Relaxed structures from a DFT study of these cases:
- the reaction Zr(NH3)* + NH3(g) → Zr(NH3)2* at a top Zr atom (originally bonded to already come out onto the surface, 6.4 Å from its site, and has 6 F) on fluorinated monoclinic ZrO2(-111), with 18.0 F per nm²
- the reaction Zr(NH3)2* + 4 F* → Zr vacancy + ZrF4(NH3)2(g) at a top Zr atom (originally bonded to already come out onto the surface, 6.4 Å from its site, and has 6 F) on fluorinated monoclinic ZrO2(-111), with 18.0 F per nm²
- the reaction Zr* + 4 F* → Zr vacancy + ZrF4(g) at a top Zr atom (originally bonded to already come out onto the surface, 6.4 Å from its site, and has 6 F) on fluorinated monoclinic ZrO2(-111), with 18.0 F per nm²
- the reaction Zr* + 4 F* + 2 NH3(g) → Zr vacancy + ZrF4(NH3)2(g) at a top Zr atom (originally bonded to already come out onto the surface, 6.4 Å from its site, and has 6 F) on fluorinated monoclinic ZrO2(-111), with 18.0 F per nm²
- a top Zr atom (originally bonded to already come out onto the surface, 6.4 Å from its site, and has 6 F) carrying 1 NH3 on fluorinated monoclinic ZrO2(-111), with 18.0 F per nm²
- a top Zr atom (originally bonded to already come out onto the surface, 6.4 Å from its site, and has 6 F) carrying 2 NH3 on fluorinated monoclinic ZrO2(-111), with 18.0 F per nm²

They can include metastable forms and reference structures, such as a clean host or a free molecule. Learned potentials proposed many of the starting structures, and made any amorphous part.

A slab (F48H6N2O48Zr36), relaxed in r2SCAN+rVV10 with the first 48 atoms held:
140
Lattice="11.9703 0 0 -4.9808 11.1149 0 0 0 30" pbc="T T F"
F 9.416 1.998 6.005
F 3.769 5.708 6.004
F -1.879 9.416 6
F 6.556 1.361 6.582
F 0.907 5.067 6.582
F 7.224 8.771 6.582
F 2.499 2.951 6.812
F 8.819 6.657 6.812
F 3.168 10.36 6.813
F -0.054 2.424 6.918
F 6.268 6.127 6.92
F 0.618 9.832 6.919
F 1.662 0.015 7.116
F 7.983 3.722 7.116
F 2.332 7.427 7.116
F 10.669 0.321 7.457
F 5.018 4.027 7.457
F -0.633 7.733 7.457
Zr 9.733 2.516 7.792
Zr 4.082 6.221 7.793
Zr -1.568 9.925 7.79
O 4.276 0.652 7.855
O -1.375 4.358 7.854
O 4.945 8.062 7.856
Zr 6.382 0.217 8.083
Zr 0.73 3.923 8.081
Zr 7.05 7.628 8.082
Zr 3.832 2.529 8.253
Zr -1.818 6.235 8.253
Zr 4.502 9.94 8.254
F 8.421 0.907 8.529
F 2.77 4.612 8.528
F -2.88 8.319 8.529
Zr 0.496 0.382 8.725
Zr 6.815 4.087 8.724
Zr 1.165 7.793 8.724
F 1.828 2.098 8.913
F 8.149 5.802 8.914
F 2.499 9.507 8.915
O 5.924 2.207 8.965
O 0.273 5.912 8.964
O 6.593 9.617 8.966
O -0.662 2.122 9.224
O 5.658 5.827 9.225
O 0.008 9.533 9.225
O 8.57 3.279 9.473
O 2.92 6.984 9.473
O -2.73 10.69 9.473
O 3.877 3.008 10.18
O -1.797 6.677 10.204
O 4.535 10.388 10.201
O 6.677 0.232 10.495
O 0.99 3.956 10.519
O 7.338 7.662 10.536
O 0.228 0.285 10.846
O 6.553 4.001 10.823
O 0.901 7.712 10.843
Zr 5.584 2.01 11.097
Zr 6.242 9.42 11.127
O 4.262 0.454 11.239
Zr -0.122 5.736 11.161
O 4.897 7.874 11.232
Zr -0.282 2.363 11.346
Zr 0.385 9.778 11.325
O -1.425 4.171 11.37
Zr 6.029 6.073 11.392
Zr 2.962 7.259 11.526
Zr -2.678 10.979 11.528
O 9.703 1.75 11.605
Zr 8.582 3.562 11.589
O 4.085 5.436 11.648
O -1.57 9.165 11.586
Zr 8.436 0.179 11.729
Zr 2.756 3.86 11.7
Zr -2.849 7.585 11.762
O 1.86 1.907 11.974
O 2.458 9.325 12.048
O 8.099 5.654 12.052
O 7.287 1.94 12.363
O 1.665 5.684 12.373
O -3.977 9.401 12.41
O 4.41 2.769 12.649
O -1.139 6.648 12.703
O 5.195 10.315 12.695
O -0.14 2.545 13.329
F 6.129 4.359 13.392
O 6.122 6.78 13.417
O 0.445 10.126 13.397
O 2.627 0.092 13.683
O 3.268 7.473 13.668
O 8.554 3.76 13.761
O 8.106 0.026 13.903
O 2.47 3.726 13.875
O -3.201 7.431 13.907
Zr 1.467 1.903 14.13
Zr 2.138 9.256 14.135
Zr 7.745 5.6 14.158
F 0.823 7.551 14.27
F 0.191 0.081 14.369
Zr 4.607 3.399 14.48
F 5.699 1.362 14.556
F 0.016 5.213 14.577
Zr 2.051 5.698 14.644
Zr -3.503 9.424 14.643
Zr 5.098 10.78 14.63
Zr 7.879 2.062 14.739
Zr -1.225 6.983 14.75
F 6.275 8.962 14.798
O 9.904 1.604 14.915
O -1.477 8.999 14.931
O 4.142 5.269 14.973
Zr 4.895 7.165 15.137
Zr -0.711 10.875 15.139
F 3.418 1.943 15.405
F 3.894 9.271 15.427
F 9.379 5.641 15.528
F 6.404 3.375 15.613
F 6.61 6 15.786
F 1.095 9.804 15.782
F 0.448 2.217 15.927
F 2.738 7.114 15.994
F -2.827 10.885 16.032
F 1.818 4.665 16.3
F -3.759 8.456 16.291
F 7.87 0.927 16.364
F 8.877 3.239 16.408
F -0.414 6.886 16.52
F 5.758 11.074 16.64
Zr 10.482 2.055 16.925
F 4.553 0.247 16.959
F 5.168 7.659 16.955
H 0.204 4.37 17.199
H -1.351 4.856 17.214
N -0.725 4.133 17.567
H 0.896 0.693 17.832
N 0.307 1.335 18.36
F 9.612 1.779 18.593
H -0.698 4.263 18.575
H 0.931 2.038 18.742
H -0.085 0.817 19.14

A slab (F48H6N2O48Zr36), relaxed in r2SCAN+rVV10 with the first 48 atoms held:
140
Lattice="11.9703 0 0 -4.9808 11.1149 0 0 0 30" pbc="T T F"
F 9.416 1.998 6.005
F 3.769 5.708 6.004
F -1.879 9.416 6
F 6.556 1.361 6.582
F 0.907 5.067 6.582
F 7.224 8.771 6.582
F 2.499 2.951 6.812
F 8.819 6.657 6.812
F 3.168 10.36 6.813
F -0.054 2.424 6.918
F 6.268 6.127 6.92
F 0.618 9.832 6.919
F 1.662 0.015 7.116
F 7.983 3.722 7.116
F 2.332 7.427 7.116
F 10.669 0.321 7.457
F 5.018 4.027 7.457
F -0.633 7.733 7.457
Zr 9.733 2.516 7.792
Zr 4.082 6.221 7.793
Zr -1.568 9.925 7.79
O 4.276 0.652 7.855
O -1.375 4.358 7.854
O 4.945 8.062 7.856
Zr 6.382 0.217 8.083
Zr 0.73 3.923 8.081
Zr 7.05 7.628 8.082
Zr 3.832 2.529 8.253
Zr -1.818 6.235 8.253
Zr 4.502 9.94 8.254
F 8.421 0.907 8.529
F 2.77 4.612 8.528
F -2.88 8.319 8.529
Zr 0.496 0.382 8.725
Zr 6.815 4.087 8.724
Zr 1.165 7.793 8.724
F 1.828 2.098 8.913
F 8.149 5.802 8.914
F 2.499 9.507 8.915
O 5.924 2.207 8.965
O 0.273 5.912 8.964
O 6.593 9.617 8.966
O -0.662 2.122 9.224
O 5.658 5.827 9.225
O 0.008 9.533 9.225
O 8.57 3.279 9.473
O 2.92 6.984 9.473
O -2.73 10.69 9.473
O 3.877 3.008 10.18
O -1.797 6.676 10.204
O 4.535 10.387 10.201
O 6.677 0.232 10.494
O 0.99 3.956 10.519
O 7.338 7.662 10.536
O 0.228 0.285 10.846
O 6.553 4.001 10.823
O 0.901 7.712 10.843
Zr 5.585 2.01 11.097
Zr 6.242 9.419 11.127
O 4.262 0.454 11.239
Zr -0.122 5.736 11.161
O 4.897 7.873 11.233
Zr -0.282 2.362 11.346
Zr 0.385 9.778 11.325
O -1.425 4.171 11.372
Zr 6.029 6.073 11.393
Zr 2.963 7.258 11.526
Zr -2.678 10.979 11.528
O 9.702 1.749 11.604
Zr 8.581 3.562 11.589
O 4.085 5.436 11.648
O -1.571 9.164 11.585
Zr 8.436 0.18 11.729
Zr 2.756 3.86 11.7
Zr -2.849 7.584 11.762
O 1.86 1.907 11.973
O 2.458 9.325 12.048
O 8.099 5.653 12.052
O 7.286 1.94 12.362
O 1.665 5.684 12.373
O -3.977 9.4 12.41
O 4.41 2.769 12.648
O -1.138 6.648 12.703
O 5.196 10.316 12.695
O -0.142 2.542 13.329
F 6.13 4.357 13.392
O 6.122 6.778 13.417
O 0.444 10.125 13.397
O 2.626 0.091 13.682
O 3.268 7.472 13.669
O 8.555 3.759 13.761
O 8.106 0.026 13.903
O 2.469 3.726 13.875
O -3.201 7.43 13.907
Zr 1.466 1.902 14.131
Zr 2.137 9.256 14.135
Zr 7.745 5.599 14.158
F 0.824 7.55 14.274
F 0.191 0.08 14.372
Zr 4.607 3.398 14.479
F 5.698 1.362 14.555
F 0.016 5.213 14.578
Zr 2.052 5.698 14.644
Zr -3.503 9.423 14.642
Zr 5.098 10.778 14.629
Zr 7.88 2.062 14.739
Zr -1.225 6.982 14.751
F 6.274 8.96 14.796
O 9.903 1.602 14.917
O -1.477 8.998 14.931
O 4.142 5.268 14.972
Zr 4.895 7.165 15.138
Zr -0.711 10.875 15.14
F 3.417 1.942 15.404
F 3.893 9.271 15.427
F 9.378 5.64 15.529
F 6.404 3.375 15.613
F 6.609 5.999 15.786
F 1.095 9.805 15.782
F 0.449 2.217 15.926
F 2.743 7.11 15.997
F -2.825 10.885 16.031
F 1.819 4.664 16.3
F -3.762 8.458 16.291
F 7.867 0.927 16.364
F 8.878 3.238 16.41
F -0.417 6.885 16.522
F 5.756 11.072 16.641
Zr 10.482 2.052 16.926
F 4.553 0.249 16.959
F 5.172 7.663 16.955
H 0.207 4.366 17.206
H -1.346 4.853 17.211
N -0.723 4.131 17.569
H 0.898 0.686 17.825
N 0.311 1.327 18.357
F 9.614 1.775 18.594
H -0.703 4.263 18.576
H 0.937 2.03 18.736
H -0.076 0.808 19.138

A slab (F48H6N2O48Zr36), relaxed in r2SCAN+rVV10 with the first 48 atoms held:
140
Lattice="11.9703 0 0 -4.9808 11.1149 0 0 0 30" pbc="T T F"
F 9.416 1.998 6.005
F 3.769 5.708 6.004
F -1.879 9.416 6
F 6.556 1.361 6.582
F 0.907 5.067 6.582
F 7.224 8.771 6.582
F 2.499 2.951 6.812
F 8.819 6.657 6.812
F 3.168 10.36 6.813
F -0.054 2.424 6.918
F 6.268 6.127 6.92
F 0.618 9.832 6.919
F 1.662 0.015 7.116
F 7.983 3.722 7.116
F 2.332 7.427 7.116
F 10.669 0.321 7.457
F 5.018 4.027 7.457
F -0.633 7.733 7.457
Zr 9.733 2.516 7.792
Zr 4.082 6.221 7.793
Zr -1.568 9.925 7.79
O 4.276 0.652 7.855
O -1.375 4.358 7.854
O 4.945 8.062 7.856
Zr 6.382 0.217 8.083
Zr 0.73 3.923 8.081
Zr 7.05 7.628 8.082
Zr 3.832 2.529 8.253
Zr -1.818 6.235 8.253
Zr 4.502 9.94 8.254
F 8.421 0.907 8.529
F 2.77 4.612 8.528
F -2.88 8.319 8.529
Zr 0.496 0.382 8.725
Zr 6.815 4.087 8.724
Zr 1.165 7.793 8.724
F 1.828 2.098 8.913
F 8.149 5.802 8.914
F 2.499 9.507 8.915
O 5.924 2.207 8.965
O 0.273 5.912 8.964
O 6.593 9.617 8.966
O -0.662 2.122 9.224
O 5.658 5.827 9.225
O 0.008 9.533 9.225
O 8.57 3.279 9.473
O 2.92 6.984 9.473
O -2.73 10.69 9.473
O 3.877 3.008 10.18
O -1.797 6.676 10.204
O 4.535 10.388 10.201
O 6.677 0.232 10.495
O 0.99 3.956 10.519
O 7.338 7.662 10.536
O 0.228 0.285 10.846
O 6.553 4.001 10.823
O 0.901 7.712 10.842
Zr 5.585 2.01 11.097
Zr 6.242 9.42 11.127
O 4.262 0.454 11.239
Zr -0.121 5.736 11.161
O 4.897 7.874 11.233
Zr -0.282 2.363 11.346
Zr 0.385 9.778 11.325
O -1.425 4.171 11.371
Zr 6.029 6.073 11.392
Zr 2.962 7.258 11.526
Zr -2.678 10.979 11.529
O 9.703 1.75 11.605
Zr 8.582 3.562 11.59
O 4.085 5.436 11.648
O -1.57 9.164 11.586
Zr 8.436 0.179 11.729
Zr 2.756 3.86 11.7
Zr -2.849 7.584 11.762
O 1.86 1.907 11.973
O 2.458 9.325 12.048
O 8.099 5.654 12.052
O 7.287 1.94 12.363
O 1.665 5.684 12.373
O -3.976 9.4 12.41
O 4.41 2.769 12.648
O -1.139 6.648 12.702
O 5.197 10.316 12.694
O -0.142 2.543 13.329
F 6.129 4.358 13.393
O 6.122 6.779 13.418
O 0.444 10.126 13.397
O 2.627 0.092 13.682
O 3.269 7.472 13.668
O 8.555 3.76 13.761
O 8.106 0.026 13.902
O 2.47 3.726 13.875
O -3.201 7.43 13.907
Zr 1.467 1.903 14.13
Zr 2.137 9.256 14.135
Zr 7.745 5.599 14.158
F 0.823 7.551 14.268
F 0.191 0.081 14.37
Zr 4.607 3.398 14.479
F 5.698 1.363 14.555
F 0.017 5.213 14.576
Zr 2.051 5.698 14.645
Zr -3.503 9.423 14.643
Zr 5.099 10.779 14.629
Zr 7.88 2.061 14.74
Zr -1.225 6.982 14.75
F 6.275 8.962 14.796
O 9.903 1.603 14.916
O -1.477 8.998 14.93
O 4.141 5.268 14.973
Zr 4.896 7.165 15.136
Zr -0.711 10.875 15.139
F 3.417 1.942 15.405
F 3.894 9.271 15.426
F 9.379 5.64 15.529
F 6.403 3.374 15.613
F 6.609 5.999 15.787
F 1.094 9.804 15.782
F 0.449 2.219 15.926
F 2.738 7.113 15.994
F -2.827 10.885 16.032
F 1.818 4.665 16.3
F -3.761 8.457 16.291
F 7.867 0.924 16.363
F 8.877 3.237 16.411
F -0.411 6.886 16.519
F 5.759 11.073 16.64
Zr 10.483 2.053 16.926
F 4.553 0.249 16.959
F 5.17 7.663 16.953
H 0.202 4.373 17.203
H -1.354 4.854 17.212
N -0.727 4.134 17.568
H 0.895 0.685 17.826
N 0.314 1.334 18.355
F 9.615 1.774 18.594
H -0.705 4.265 18.575
H 0.947 2.038 18.721
H -0.069 0.825 19.145

A slab (F48H6N2O48Zr36), relaxed in r2SCAN+rVV10 with the first 48 atoms held:
140
Lattice="11.9703 0 0 -4.9808 11.1149 0 0 0 30" pbc="T T F"
F 9.416 1.998 6.005
F 3.769 5.708 6.004
F -1.879 9.416 6
F 6.556 1.361 6.582
F 0.907 5.067 6.582
F 7.224 8.771 6.582
F 2.499 2.951 6.812
F 8.819 6.657 6.812
F 3.168 10.36 6.813
F -0.054 2.424 6.918
F 6.268 6.127 6.92
F 0.618 9.832 6.919
F 1.662 0.015 7.116
F 7.983 3.722 7.116
F 2.332 7.427 7.116
F 10.669 0.321 7.457
F 5.018 4.027 7.457
F -0.633 7.733 7.457
Zr 9.733 2.516 7.792
Zr 4.082 6.221 7.793
Zr -1.568 9.925 7.79
O 4.276 0.652 7.855
O -1.375 4.358 7.854
O 4.945 8.062 7.856
Zr 6.382 0.217 8.083
Zr 0.73 3.923 8.081
Zr 7.05 7.628 8.082
Zr 3.832 2.529 8.253
Zr -1.818 6.235 8.253
Zr 4.502 9.94 8.254
F 8.421 0.907 8.529
F 2.77 4.612 8.528
F -2.88 8.319 8.529
Zr 0.496 0.382 8.725
Zr 6.815 4.087 8.724
Zr 1.165 7.793 8.724
F 1.828 2.098 8.913
F 8.149 5.802 8.914
F 2.499 9.507 8.915
O 5.924 2.207 8.965
O 0.273 5.912 8.964
O 6.593 9.617 8.966
O -0.662 2.122 9.224
O 5.658 5.827 9.225
O 0.008 9.533 9.225
O 8.57 3.279 9.473
O 2.92 6.984 9.473
O -2.73 10.69 9.473
O 3.875 3.007 10.176
O -1.8 6.671 10.202
O 4.536 10.384 10.203
O 6.679 0.238 10.5
O 0.979 3.953 10.516
O 7.341 7.66 10.536
O 0.228 0.284 10.846
O 6.553 3.996 10.821
O 0.899 7.713 10.839
Zr 5.578 2.013 11.098
Zr 6.248 9.417 11.128
O 4.261 0.457 11.241
Zr -0.122 5.736 11.154
O 4.9 7.875 11.229
Zr 0.384 9.777 11.329
Zr -0.286 2.357 11.355
O -1.424 4.166 11.39
Zr 6.026 6.071 11.396
Zr 2.963 7.263 11.52
Zr -2.68 10.983 11.534
O 9.692 1.747 11.603
Zr 8.582 3.563 11.589
O 4.082 5.44 11.642
O -1.57 9.167 11.585
Zr 8.438 0.167 11.728
Zr 2.75 3.865 11.692
Zr -2.851 7.584 11.761
O 1.844 1.918 11.978
O 2.459 9.321 12.044
O 8.097 5.647 12.052
O 7.284 1.94 12.384
O 1.666 5.687 12.361
O -3.972 9.4 12.414
O 4.394 2.793 12.63
O -1.144 6.644 12.689
O 5.213 10.322 12.699
O -0.177 2.476 13.354
F 6.114 4.371 13.373
O 6.121 6.788 13.416
O 0.462 10.132 13.397
O 2.627 0.111 13.678
O 3.284 7.483 13.659
O 8.545 3.758 13.78
O 8.114 0.01 13.897
O 2.45 3.73 13.866
O -3.206 7.415 13.899
Zr 1.464 1.898 14.145
Zr 2.141 9.245 14.143
Zr 7.733 5.597 14.161
F 0.821 7.539 14.211
F 0.214 0.065 14.398
F 5.622 1.385 14.463
Zr 4.583 3.403 14.469
F 0.013 5.201 14.555
Zr 2.046 5.709 14.628
Zr 5.125 10.789 14.635
Zr 7.834 2.037 14.675
Zr -1.228 6.97 14.731
Zr -3.487 9.406 14.657
F 6.282 8.955 14.822
O -1.463 8.982 14.868
O 9.814 1.589 15.002
O 4.13 5.281 14.967
Zr 4.893 7.17 15.135
Zr -0.704 10.871 15.138
F 3.395 1.962 15.413
F 3.905 9.298 15.441
F 9.377 5.621 15.526
F 6.397 3.383 15.574
F 6.599 6.004 15.79
F 1.062 9.722 15.785
F 0.454 2.153 15.978
F 2.711 7.155 15.966
F -2.735 10.821 16.03
F 7.45 0.936 16.272
F 1.818 4.686 16.279
F -3.72 8.397 16.28
F -0.378 6.916 16.484
F 8.838 3.138 16.649
F 5.805 11.081 16.632
F 4.642 0.302 16.925
Zr 10.542 2.093 16.994
F 5.134 7.641 16.966
H 0.182 4.436 17.068
H -1.352 4.981 17.207
N -0.732 4.227 17.484
H 8.157 0.865 17.946
N 9.027 1.078 18.436
H -0.593 4.299 18.488
F -0.425 1.824 18.62
H 9.433 0.218 18.793
H 8.806 1.66 19.237

A slab (F48H6N2O48Zr36), relaxed in r2SCAN+rVV10 with the first 48 atoms held:
140
Lattice="11.9703 0 0 -4.9808 11.1149 0 0 0 30" pbc="T T F"
F 9.416 1.998 6.005
F 3.769 5.708 6.004
F -1.879 9.416 6
F 6.556 1.361 6.582
F 0.907 5.067 6.582
F 7.224 8.771 6.582
F 2.499 2.951 6.812
F 8.819 6.657 6.812
F 3.168 10.36 6.813
F -0.054 2.424 6.918
F 6.268 6.127 6.92
F 0.618 9.832 6.919
F 1.662 0.015 7.116
F 7.983 3.722 7.116
F 2.332 7.427 7.116
F 10.669 0.321 7.457
F 5.018 4.027 7.457
F -0.633 7.733 7.457
Zr 9.733 2.516 7.792
Zr 4.082 6.221 7.793
Zr -1.568 9.925 7.79
O 4.276 0.652 7.855
O -1.375 4.358 7.854
O 4.945 8.062 7.856
Zr 6.382 0.217 8.083
Zr 0.73 3.923 8.081
Zr 7.05 7.628 8.082
Zr 3.832 2.529 8.253
Zr -1.818 6.235 8.253
Zr 4.502 9.94 8.254
F 8.421 0.907 8.529
F 2.77 4.612 8.528
F -2.88 8.319 8.529
Zr 0.496 0.382 8.725
Zr 6.815 4.087 8.724
Zr 1.165 7.793 8.724
F 1.828 2.098 8.913
F 8.149 5.802 8.914
F 2.499 9.507 8.915
O 5.924 2.207 8.965
O 0.273 5.912 8.964
O 6.593 9.617 8.966
O -0.662 2.122 9.224
O 5.658 5.827 9.225
O 0.008 9.533 9.225
O 8.57 3.279 9.473
O 2.92 6.984 9.473
O -2.73 10.69 9.473
O 3.843 2.946 10.21
O -1.815 6.642 10.205
O 4.525 10.407 10.197
O 6.672 0.238 10.539
O 1.001 3.936 10.547
O 7.336 7.629 10.552
O 0.225 0.306 10.829
O 6.554 4.005 10.819
O 0.898 7.708 10.842
Zr 5.555 2.02 11.138
Zr -0.122 5.743 11.163
O 4.914 7.869 11.25
Zr 6.22 9.435 11.151
O 4.254 0.466 11.3
Zr -0.258 2.354 11.307
Zr 6.035 6.069 11.343
O -1.399 4.142 11.363
Zr 0.396 9.78 11.357
Zr 8.614 3.538 11.489
Zr 2.971 7.263 11.507
Zr -2.691 10.969 11.541
O 9.758 1.746 11.636
O 4.068 5.441 11.568
O -1.568 9.149 11.575
Zr 8.454 0.147 11.788
Zr 2.8 3.841 11.802
Zr -2.848 7.577 11.794
O 1.759 1.899 12.102
O 8.09 5.559 12.109
O 2.471 9.317 12.06
O 7.343 1.998 12.342
O 1.678 5.677 12.358
O -3.978 9.395 12.351
O 4.561 2.968 12.703
O -1.183 6.608 12.692
O 5.136 10.277 12.687
F -0.171 2.709 13.42
O 6.038 6.434 13.403
O 0.502 10.146 13.407
O 2.69 0.022 13.627
O 3.298 7.441 13.62
F 8.819 3.716 13.702
O 2.447 3.716 13.93
O -3.256 7.445 13.916
O 8.098 0.02 13.992
F 0.762 7.596 14.062
O 0.159 0.172 14.238
Zr 7.699 5.564 14.197
Zr 2.181 9.21 14.186
Zr 1.476 1.688 14.288
Zr 2.059 5.753 14.502
F 0.046 5.266 14.554
F 6.264 8.842 14.596
Zr -3.556 9.491 14.622
Zr 7.57 2.036 14.654
Zr 4.581 3.365 14.709
O 6.558 3.894 14.687
Zr 5.235 10.879 14.708
O 5.678 1.455 14.775
F 9.765 1.722 14.811
Zr -1.25 7.005 14.77
O -1.504 9.01 14.927
O 4.092 5.364 14.952
Zr -0.63 10.894 15.099
F 3.353 1.738 15.245
Zr 4.887 7.189 15.151
F 3.999 9.226 15.377
F 9.387 5.55 15.462
F 6.738 6.381 15.813
F 2.463 7.347 15.828
F 1.161 9.843 15.813
F -2.94 11.024 15.93
F 1.119 2.488 16.139
F 1.786 4.894 16.348
F -3.849 8.646 16.32
F 7.829 1.891 16.533
F -0.367 6.982 16.485
F 5.756 10.765 16.555
F 3.99 3.45 16.769
F 4.393 0.058 17.016
F 4.742 7.216 17.066
Zr 2.16 3.53 17.914
H 1.307 0.751 18.01
H 2.938 0.762 18.015
H 3.228 6.224 18.221
N 2.113 1.248 18.378
H 1.612 6.318 18.402
F 0.435 3.632 18.704
N 2.426 5.761 18.653
H 2.124 1.14 19.388
F 3.302 3.367 19.452
H 2.555 5.809 19.657

A slab (F48H6N2O48Zr36), relaxed in r2SCAN+rVV10 with the first 48 atoms held:
140
Lattice="11.9703 0 0 -4.9808 11.1149 0 0 0 30" pbc="T T F"
F 9.416 1.998 6.005
F 3.769 5.708 6.004
F -1.879 9.416 6
F 6.556 1.361 6.582
F 0.907 5.067 6.582
F 7.224 8.771 6.582
F 2.499 2.951 6.812
F 8.819 6.657 6.812
F 3.168 10.36 6.813
F -0.054 2.424 6.918
F 6.268 6.127 6.92
F 0.618 9.832 6.919
F 1.662 0.015 7.116
F 7.983 3.722 7.116
F 2.332 7.427 7.116
F 10.669 0.321 7.457
F 5.018 4.027 7.457
F -0.633 7.733 7.457
Zr 9.733 2.516 7.792
Zr 4.082 6.221 7.793
Zr -1.568 9.925 7.79
O 4.276 0.652 7.855
O -1.375 4.358 7.854
O 4.945 8.062 7.856
Zr 6.382 0.217 8.083
Zr 0.73 3.923 8.081
Zr 7.05 7.628 8.082
Zr 3.832 2.529 8.253
Zr -1.818 6.235 8.253
Zr 4.502 9.94 8.254
F 8.421 0.907 8.529
F 2.77 4.612 8.528
F -2.88 8.319 8.529
Zr 0.496 0.382 8.725
Zr 6.815 4.087 8.724
Zr 1.165 7.793 8.724
F 1.828 2.098 8.913
F 8.149 5.802 8.914
F 2.499 9.507 8.915
O 5.924 2.207 8.965
O 0.273 5.912 8.964
O 6.593 9.617 8.966
O -0.662 2.122 9.224
O 5.658 5.827 9.225
O 0.008 9.533 9.225
O 8.57 3.279 9.473
O 2.92 6.984 9.473
O -2.73 10.69 9.473
O 3.839 2.955 10.219
O -1.81 6.643 10.207
O 4.53 10.403 10.177
O 6.661 0.257 10.536
O 7.332 7.623 10.531
O 1.017 3.933 10.564
O 0.229 0.305 10.823
O 6.552 4.01 10.823
O 0.894 7.699 10.846
Zr 6.227 9.417 11.11
Zr 5.54 2.047 11.166
Zr -0.1 5.739 11.171
O 4.25 0.46 11.297
Zr -0.259 2.357 11.295
O -1.395 4.153 11.34
O 4.909 7.866 11.262
Zr 0.386 9.781 11.345
Zr 6.027 6.07 11.353
Zr 8.613 3.555 11.491
Zr 2.958 7.249 11.54
Zr -2.688 10.961 11.533
O 9.755 1.753 11.609
O 4.065 5.437 11.59
O -1.576 9.144 11.574
Zr 8.428 0.179 11.729
Zr 2.805 3.844 11.845
Zr -2.855 7.568 11.781
O 2.449 9.327 12.029
O 1.769 1.876 12.119
O 8.08 5.578 12.109
O -3.987 9.382 12.331
O 7.361 2.023 12.371
O 1.669 5.675 12.407
O 5.131 10.281 12.62
O 4.542 2.922 12.729
O -1.164 6.637 12.698
F -0.16 2.717 13.365
O 6.024 6.43 13.421
O 0.455 10.105 13.41
O 2.697 -0.001 13.647
F 8.943 3.772 13.669
O 3.284 7.501 13.652
O 8.102 0.037 13.866
O -3.259 7.465 13.915
O 2.418 3.699 13.973
Zr 2.18 9.256 14.149
O 0.158 0.126 14.177
Zr 7.668 5.547 14.207
F 0.79 7.568 14.24
Zr 1.496 1.682 14.259
O 6.613 3.806 14.497
F -0.04 5.233 14.585
F 6.215 8.834 14.589
Zr -3.594 9.503 14.6
Zr 5.203 10.838 14.551
F 5.713 1.363 14.65
Zr 7.797 2.069 14.701
Zr 1.998 5.694 14.677
Zr -1.272 7.027 14.746
Zr 4.599 3.449 14.789
O 9.843 1.653 14.882
O 4.078 5.355 15.032
O -1.559 9.021 15.028
Zr -0.681 10.836 15.144
Zr 4.837 7.216 15.218
F 3.369 1.794 15.296
F 3.959 9.329 15.404
F 9.358 5.636 15.502
F 6.677 6.275 15.834
F 1.126 9.809 15.791
F 1.952 0.015 15.925
F 0.36 2.341 15.869
F 2.656 7.248 15.946
F 7.685 1 16.315
F 8.721 3.289 16.287
F 7.996 8.757 16.327
F 1.739 4.778 16.382
F -0.476 6.903 16.517
F 10.677 0.025 16.615
F 5.06 3.158 16.629
Zr 10.396 2.118 16.865
F 4.38 0.045 17.009
F 5.005 7.65 17.055
H 0.081 4.445 17.219
H -1.472 4.924 17.202
N -0.856 4.193 17.555
H 0.789 0.761 17.776
N 0.201 1.404 18.307
F 9.465 1.846 18.494
H -0.858 4.297 18.565
H 0.828 2.097 18.703
H -0.2 0.875 19.076
